Relaxed structures: BaB2SnO6

In BaB2SnO6, one Sn atom in 4 was replaced by Ga, In or Bi. All runs used one cell of 40 atoms, in which the atoms and the lattice relaxed.

BaB2SnO6 (R-3), relaxed in r2SCAN (VASP):
{"group": "R-3", "cell": {"a": 5.047, "c": 17.584}, "sites": [["B", "6c", 0, 0, 0.2317], ["Ba", "3a", 0, 0, 0], ["O", "18f", 0.0335, 0.4337, 0.9023], ["Sn", "3b", 0, 0, 0.5]]}

Ga substituting for Sn in BaB2SnO6 (R-3), 1 in 4, spin-polarized, relaxed in r2SCAN (VASP):
{"group": "R-3", "cell": {"a": 10.056, "c": 17.499}, "sites": [["B", "6c", 0, 0, 0.268], ["B", "18f", 0.0048, 0.5022, 0.7312], ["Ba", "3b", 0, 0, 0.5], ["Ba", "9d", 0, 0.5, 0.5], ["Ga", "3a", 0, 0, 0], ["O", "18f", 0.017, 0.2996, 0.597], ["O", "18f", 0.0176, 0.797, 0.597], ["O", "18f", 0.0335, 0.8834, 0.2643], ["O", "18f", 0.0489, 0.1794, 0.0664], ["Sn", "9e", 0, 0.5, 0]]}

Ga substituting for Sn in BaB2SnO6 (R-3), 1 in 4, spin-polarized, relaxed in PBEsol (VASP):
{"group": "R-3", "cell": {"a": 10.023, "c": 17.486}, "sites": [["B", "6c", 0, 0, 0.2682], ["B", "18f", 0.005, 0.5022, 0.731], ["Ba", "3b", 0, 0, 0.5], ["Ba", "9d", 0, 0.5, 0.5], ["Ga", "3a", 0, 0, 0], ["O", "18f", 0.0174, 0.3035, 0.5968], ["O", "18f", 0.018, 0.801, 0.5969], ["O", "18f", 0.0296, 0.8798, 0.2642], ["O", "18f", 0.0453, 0.1794, 0.0664], ["Sn", "9e", 0, 0.5, 0]]}

In substituting for Sn in BaB2SnO6 (R-3), 1 in 4, spin-polarized, relaxed in r2SCAN (VASP):
{"group": "R-3", "cell": {"a": 10.131, "c": 17.663}, "sites": [["B", "6c", 0, 0, 0.2688], ["B", "18f", 0.0028, 0.5015, 0.2669], ["Ba", "3b", 0, 0, 0.5], ["Ba", "9d", 0, 0.5, 0.5], ["In", "3a", 0, 0, 0], ["O", "18f", 0.0158, 0.803, 0.5984], ["O", "18f", 0.0159, 0.298, 0.5974], ["O", "18f", 0.0333, 0.8837, 0.2649], ["O", "18f", 0.0521, 0.1895, 0.0727], ["Sn", "9e", 0, 0.5, 0]]}

In substituting for Sn in BaB2SnO6 (R-3), 1 in 4, spin-polarized, relaxed in PBEsol (VASP):
{"group": "R-3", "cell": {"a": 10.095, "c": 17.655}, "sites": [["B", "6c", 0, 0, 0.269], ["B", "18f", 0.0026, 0.5014, 0.2672], ["Ba", "3b", 0, 0, 0.5], ["Ba", "9d", 0, 0.5, 0.5], ["In", "3a", 0, 0, 0], ["O", "18f", 0.0162, 0.3019, 0.5973], ["O", "18f", 0.0162, 0.8068, 0.5983], ["O", "18f", 0.0294, 0.8801, 0.2648], ["O", "18f", 0.0487, 0.1895, 0.0726], ["Sn", "9e", 0, 0.5, 0]]}

Bi substituting for Sn in BaB2SnO6 (R-3), 1 in 4, spin-polarized, relaxed in r2SCAN (VASP):
{"group": "R-3", "cell": {"a": 10.158, "c": 17.835}, "sites": [["B", "6c", 0, 0, 0.2694], ["B", "18f", 0.0072, 0.5031, 0.2664], ["Ba", "3b", 0, 0, 0.5], ["Ba", "9d", 0, 0.5, 0.5], ["Bi", "3a", 0, 0, 0], ["O", "18f", 0.0153, 0.806, 0.5991], ["O", "18f", 0.0156, 0.2991, 0.5987], ["O", "18f", 0.0325, 0.8832, 0.2655], ["O", "18f", 0.0533, 0.1935, 0.0762], ["Sn", "9e", 0, 0.5, 0]]}

Bi substituting for Sn in BaB2SnO6 (R-3), 1 in 4, spin-polarized, relaxed in PBEsol (VASP):
{"group": "R-3", "cell": {"a": 10.13, "c": 17.801}, "sites": [["B", "6c", 0, 0, 0.2695], ["B", "18f", 0.0073, 0.503, 0.2666], ["Ba", "3b", 0, 0, 0.5], ["Ba", "9d", 0, 0.5, 0.5], ["Bi", "3a", 0, 0, 0], ["O", "18f", 0.0157, 0.8097, 0.5991], ["O", "18f", 0.0158, 0.3025, 0.5984], ["O", "18f", 0.029, 0.88, 0.2652], ["O", "18f", 0.0504, 0.1942, 0.0762], ["Sn", "9e", 0, 0.5, 0]]}
